Relaxed structures: InAs/AlSb on In0.046Al0.954Sb(110)

Each layer is strained to the substrate's lattice, and an alloy is one quasirandom cell.

Bulk InAs, strained in its (110) plane (InAs), relaxed in r2SCAN+rVV10:
{"group": "Imm2", "cell": {"a": 4.26, "b": 4.371, "c": 6.181}, "sites": [["As", "2b", 0, 0.5, 0.498], ["In", "2a", 0, 0, 0.252]]}

Bulk AlSb, strained in its (110) plane (AlSb), relaxed in r2SCAN+rVV10:
{"group": "Imm2", "cell": {"a": 4.352, "b": 4.371, "c": 6.181}, "sites": [["Al", "2a", 0, 0, 0.2503], ["Sb", "2b", 0, 0.5, 0.4997]]}

A superlattice of the two layers (8 Al, 8 As, 8 In and 8 Sb atoms), relaxed in r2SCAN:
32
Lattice="4.3706 0 0 0 6.181 0 0 0 34.4465" pbc="T T T"
As 2.185 4.544 1.02
In 0 6.072 1.065
As 0 1.44 3.204
In 2.185 2.961 3.157
As 2.185 4.528 5.298
In 0 6.052 5.335
In 2.185 2.963 7.437
As 0 1.439 7.465
As 2.185 4.53 9.573
In 0 6.054 9.602
As 0 1.437 11.741
In 2.185 2.961 11.704
As 2.185 4.531 13.835
In 0 6.051 13.882
As 0 1.453 16.019
In 2.185 2.982 15.974
Al 0 0.112 18.076
Sb 2.185 4.757 18.171
Sb 0 1.656 20.273
Al 2.185 3.2 20.33
Al 0 0.112 22.458
Sb 2.185 4.752 22.498
Sb 0 1.659 24.639
Al 2.185 3.201 24.671
Al 0 0.11 26.815
Sb 2.185 4.75 26.846
Sb 0 1.661 28.987
Al 2.185 3.202 29.027
Al 0 0.109 31.156
Sb 2.185 4.747 31.213
Sb 0 1.666 33.315
Al 2.185 3.202 33.41
